Relaxed structures from a DFT study of CH2CHCHC adsorbed on Ni(111)

They can include metastable forms and reference structures, such as a clean host or a free molecule. Learned potentials proposed many of the starting structures, and made any amorphous part.

A slab (C4H4Ni64, net moment 37.8 μB), relaxed in rev-vdW-DF2 with the first 32 atoms held:
72
Lattice="9.8909 0 0 -4.9455 8.5658 0 0 0 22.5" pbc="T T F"
Ni 0 0 6
Ni 2.473 0 6
Ni 4.946 0 6
Ni 7.418 0 6
Ni -1.236 2.141 6
Ni 1.236 2.141 6
Ni 3.709 2.141 6
Ni 6.182 2.141 6
Ni -2.473 4.283 6
Ni 0 4.283 6
Ni 2.473 4.283 6
Ni 4.946 4.283 6
Ni -3.709 6.424 6
Ni -1.236 6.424 6
Ni 1.236 6.424 6
Ni 3.709 6.424 6
Ni 0 1.428 8.019
Ni 2.473 1.428 8.019
Ni 4.946 1.428 8.019
Ni 7.418 1.428 8.019
Ni -1.236 3.569 8.019
Ni 1.236 3.569 8.019
Ni 3.709 3.569 8.019
Ni 6.182 3.569 8.019
Ni -2.473 5.71 8.019
Ni 0 5.71 8.019
Ni 2.473 5.71 8.019
Ni 4.946 5.71 8.019
Ni -3.709 7.852 8.019
Ni -1.236 7.852 8.019
Ni 1.236 7.852 8.019
Ni 3.709 7.852 8.019
Ni 1.249 0.701 10.038
Ni 3.711 0.707 10.011
Ni 6.199 0.719 10.001
Ni 8.664 0.712 10.021
Ni 2.487 2.841 10.049
Ni 4.94 2.84 10.045
Ni 0.01 2.86 10.025
Ni 7.426 2.856 10.022
Ni -1.232 5.012 10.05
Ni 1.243 4.997 10.04
Ni 3.711 4.988 10.03
Ni 6.183 4.987 10.026
Ni -0.003 7.133 10.043
Ni 2.459 7.13 10.044
Ni 4.95 7.132 10.028
Ni -2.455 7.121 10.058
Ni 5.026 0.035 12.001
Ni 7.448 0.003 12.017
Ni -1.228 2.134 12.024
Ni 1.215 2.148 12.018
Ni 6.226 2.156 12.021
Ni 0.005 4.254 12.023
Ni 2.486 4.264 12.031
Ni 4.94 4.268 12.034
Ni 7.407 4.263 12.015
Ni 3.696 6.408 12.027
Ni 6.139 6.385 12.013
Ni 4.921 8.554 12.02
Ni 1.234 6.422 12.08
Ni -2.536 8.525 12.075
Ni 3.717 2.137 12.173
Ni -1.24 6.386 12.199
C 3.782 0.625 13.213
C -0.176 6.341 13.965
H 0.692 7.014 14.099
C -1.843 8.311 14.08
C -1.481 6.902 14.183
H -0.02 5.342 14.386
H -2.212 6.271 14.7
H 2.333 0.117 14.768

A slab (C4H4Ni64, net moment 37.9 μB), relaxed in rev-vdW-DF2 with the first 32 atoms held:
72
Lattice="9.8909 0 0 -4.9455 8.5658 0 0 0 22.5" pbc="T T F"
Ni 0 0 6
Ni 2.473 0 6
Ni 4.946 0 6
Ni 7.418 0 6
Ni -1.236 2.141 6
Ni 1.236 2.141 6
Ni 3.709 2.141 6
Ni 6.182 2.141 6
Ni -2.473 4.283 6
Ni 0 4.283 6
Ni 2.473 4.283 6
Ni 4.946 4.283 6
Ni -3.709 6.424 6
Ni -1.236 6.424 6
Ni 1.236 6.424 6
Ni 3.709 6.424 6
Ni 0 1.428 8.019
Ni 2.473 1.428 8.019
Ni 4.946 1.428 8.019
Ni 7.418 1.428 8.019
Ni -1.236 3.569 8.019
Ni 1.236 3.569 8.019
Ni 3.709 3.569 8.019
Ni 6.182 3.569 8.019
Ni -2.473 5.71 8.019
Ni 0 5.71 8.019
Ni 2.473 5.71 8.019
Ni 4.946 5.71 8.019
Ni -3.709 7.852 8.019
Ni -1.236 7.852 8.019
Ni 1.236 7.852 8.019
Ni 3.709 7.852 8.019
Ni 3.708 0.718 10.025
Ni 6.179 0.722 10.011
Ni 8.664 0.702 10.035
Ni 0.003 2.844 10.034
Ni 7.427 2.844 10.045
Ni 2.485 2.853 10.027
Ni -1.228 4.988 10.028
Ni 1.248 4.99 10.022
Ni 3.726 5.008 10.047
Ni 6.189 4.995 10.027
Ni -2.466 7.137 10.026
Ni 0.011 7.139 10.028
Ni 2.487 7.128 10.018
Ni 4.948 7.15 10.048
Ni 1.221 0.703 10.06
Ni 4.968 2.851 10.051
Ni 2.503 0 12.021
Ni 3.727 2.148 12.031
Ni 1.292 2.163 12.014
Ni -2.463 4.311 12.021
Ni 0.027 4.298 12.02
Ni 2.494 4.293 12.028
Ni 4.964 4.272 12.03
Ni -3.683 6.413 12.02
Ni -1.228 6.416 12.028
Ni 1.228 6.4 12.014
Ni -0.041 8.546 12.023
Ni 2.383 8.528 12.005
Ni -1.16 2.177 12.08
Ni 3.717 6.441 12.075
Ni 6.184 2.139 12.17
Ni -4.895 8.553 12.197
C 7.459 1.33 13.219
C 4.485 7.606 13.955
C 8.567 1.473 14.078
H 3.464 7.198 14.084
C 9.603 0.451 14.177
H 5.264 6.968 14.384
H 0.623 0.762 14.7
H -1.254 2.324 14.767

A slab (C4H4Ni64, net moment 37.8 μB), relaxed in rev-vdW-DF2 with the first 32 atoms held:
72
Lattice="9.8909 0 0 -4.9455 8.5658 0 0 0 22.5" pbc="T T F"
Ni 0 0 6
Ni 2.473 0 6
Ni 4.946 0 6
Ni 7.418 0 6
Ni -1.236 2.141 6
Ni 1.236 2.141 6
Ni 3.709 2.141 6
Ni 6.182 2.141 6
Ni -2.473 4.283 6
Ni 0 4.283 6
Ni 2.473 4.283 6
Ni 4.946 4.283 6
Ni -3.709 6.424 6
Ni -1.236 6.424 6
Ni 1.236 6.424 6
Ni 3.709 6.424 6
Ni 0 1.428 8.019
Ni 2.473 1.428 8.019
Ni 4.946 1.428 8.019
Ni 7.418 1.428 8.019
Ni -1.236 3.569 8.019
Ni 1.236 3.569 8.019
Ni 3.709 3.569 8.019
Ni 6.182 3.569 8.019
Ni -2.473 5.71 8.019
Ni 0 5.71 8.019
Ni 2.473 5.71 8.019
Ni 4.946 5.71 8.019
Ni -3.709 7.852 8.019
Ni -1.236 7.852 8.019
Ni 1.236 7.852 8.019
Ni 3.709 7.852 8.019
Ni 1.248 0.705 10.03
Ni 3.717 0.714 10.04
Ni 6.192 0.729 10.05
Ni 8.667 0.704 10.026
Ni 0.01 2.849 10.027
Ni 2.499 2.849 10.044
Ni 4.964 2.851 10.042
Ni -1.236 4.982 10.037
Ni 1.24 4.994 10.021
Ni 3.706 5.003 10.002
Ni 6.192 4.99 10.01
Ni -2.475 7.123 10.048
Ni 0.003 7.142 10.026
Ni 2.478 7.139 10.022
Ni 4.962 7.124 10.044
Ni 7.416 2.838 10.059
Ni -1.171 2.101 12.015
Ni 1.27 2.124 12.028
Ni 0.044 4.267 12.02
Ni 2.464 4.286 12.018
Ni 4.886 4.315 12.005
Ni -1.196 6.429 12.019
Ni 1.246 6.416 12.023
Ni 3.686 6.439 12.021
Ni -2.463 8.547 12.031
Ni 0.017 8.537 12.023
Ni 2.505 8.544 12.014
Ni -4.919 8.552 12.034
Ni 3.734 2.137 12.072
Ni -2.391 4.245 12.072
Ni 6.209 2.102 12.2
Ni -3.695 6.424 12.167
C 6.128 4.916 13.212
C 5.194 2.053 13.982
H 4.317 2.712 14.115
C 6.826 4.051 14.079
C 6.492 2.635 14.181
H 5.057 1.051 14.402
H 7.243 2.016 14.684
H -2.303 4.439 14.767

A slab (C4H4Ni64, net moment 37.9 μB), relaxed in rev-vdW-DF2 with the first 32 atoms held:
72
Lattice="9.8909 0 0 -4.9455 8.5658 0 0 0 22.5" pbc="T T F"
Ni 0 0 6
Ni 2.473 0 6
Ni 4.946 0 6
Ni 7.418 0 6
Ni -1.236 2.141 6
Ni 1.236 2.141 6
Ni 3.709 2.141 6
Ni 6.182 2.141 6
Ni -2.473 4.283 6
Ni 0 4.283 6
Ni 2.473 4.283 6
Ni 4.946 4.283 6
Ni -3.709 6.424 6
Ni -1.236 6.424 6
Ni 1.236 6.424 6
Ni 3.709 6.424 6
Ni 0 1.428 8.019
Ni 2.473 1.428 8.019
Ni 4.946 1.428 8.019
Ni 7.418 1.428 8.019
Ni -1.236 3.569 8.019
Ni 1.236 3.569 8.019
Ni 3.709 3.569 8.019
Ni 6.182 3.569 8.019
Ni -2.473 5.71 8.019
Ni 0 5.71 8.019
Ni 2.473 5.71 8.019
Ni 4.946 5.71 8.019
Ni -3.709 7.852 8.019
Ni -1.236 7.852 8.019
Ni 1.236 7.852 8.019
Ni 3.709 7.852 8.019
Ni 1.239 0.709 10.04
Ni 6.181 0.714 10.026
Ni 8.674 0.702 10.048
Ni 0.006 2.849 10.03
Ni 2.481 2.85 10.012
Ni 4.953 2.856 10.015
Ni 7.424 2.854 10.025
Ni -1.229 4.997 10.02
Ni 1.255 4.984 10.049
Ni 3.71 4.983 10.037
Ni 6.188 5.009 10.039
Ni -2.469 7.15 10.042
Ni 0.008 7.135 10.026
Ni 2.478 7.133 10.026
Ni 4.953 7.132 10.036
Ni 3.693 0.702 10.062
Ni 1.175 2.148 12.044
Ni 6.201 2.136 12.027
Ni 8.627 2.143 12.019
Ni -2.46 4.279 12.025
Ni -0.023 4.302 12.018
Ni 4.987 4.292 12.021
Ni -1.21 6.415 12.011
Ni 1.244 6.417 12.033
Ni 3.691 6.402 12.014
Ni 0.025 8.554 12.023
Ni 2.461 8.556 12.026
Ni 3.779 2.145 12.052
Ni -3.695 6.406 12.057
Ni 4.906 8.53 12.07
Ni 2.494 4.293 12.159
Ni -2.465 8.552 12.165
C 2.529 2.808 13.237
C -3.713 8.049 13.838
C 1.779 1.94 14.037
H -4.784 8.374 13.958
C 2.206 0.511 14.071
H -3.542 7.056 14.279
H 3.145 0.267 14.583
H 1.016 2.292 14.746

A slab (C4H4Ni64, net moment 37.8 μB), relaxed in rev-vdW-DF2 with the first 32 atoms held:
72
Lattice="9.8909 0 0 -4.9455 8.5658 0 0 0 22.5" pbc="T T F"
Ni 0 0 6
Ni 2.473 0 6
Ni 4.946 0 6
Ni 7.418 0 6
Ni -1.236 2.141 6
Ni 1.236 2.141 6
Ni 3.709 2.141 6
Ni 6.182 2.141 6
Ni -2.473 4.283 6
Ni 0 4.283 6
Ni 2.473 4.283 6
Ni 4.946 4.283 6
Ni -3.709 6.424 6
Ni -1.236 6.424 6
Ni 1.236 6.424 6
Ni 3.709 6.424 6
Ni 0 1.428 8.019
Ni 2.473 1.428 8.019
Ni 4.946 1.428 8.019
Ni 7.418 1.428 8.019
Ni -1.236 3.569 8.019
Ni 1.236 3.569 8.019
Ni 3.709 3.569 8.019
Ni 6.182 3.569 8.019
Ni -2.473 5.71 8.019
Ni 0 5.71 8.019
Ni 2.473 5.71 8.019
Ni 4.946 5.71 8.019
Ni -3.709 7.852 8.019
Ni -1.236 7.852 8.019
Ni 1.236 7.852 8.019
Ni 3.709 7.852 8.019
Ni 1.245 0.718 10.022
Ni 3.717 0.715 10.035
Ni 6.186 0.715 10.024
Ni 8.657 0.717 10.029
Ni -0.002 2.859 10.021
Ni 7.408 2.851 10.036
Ni -1.23 4.995 10.025
Ni 3.714 4.986 10.037
Ni 6.175 4.98 10.041
Ni -2.463 7.13 10.017
Ni 0.007 7.141 10.031
Ni 2.473 7.14 10.022
Ni 4.953 7.136 10.02
Ni 4.94 2.847 10.056
Ni 2.482 2.857 10.053
Ni 1.26 4.987 10.057
Ni -1.234 2.148 12.027
Ni 1.169 2.137 12.006
Ni -2.449 4.29 12.019
Ni 0.008 4.288 12.026
Ni -3.689 6.429 12.014
Ni -1.22 6.424 12.021
Ni 1.244 6.424 12.022
Ni 3.717 6.461 11.996
Ni -2.51 8.516 12.001
Ni -4.942 8.564 12.025
Ni 2.514 8.555 12.031
Ni 3.588 2.092 12.13
Ni 6.231 2.155 12.111
Ni 2.506 4.304 12.138
Ni 4.963 4.325 12.087
Ni 0.051 8.536 12.096
C 5.028 1.423 13.242
C 3.796 4.241 13.83
H 4.921 4.321 13.932
C 3.957 1.689 14.129
C 3.274 2.943 14.189
H 3.324 5.089 14.343
H 3.5 0.853 14.672
H 2.304 2.925 14.698
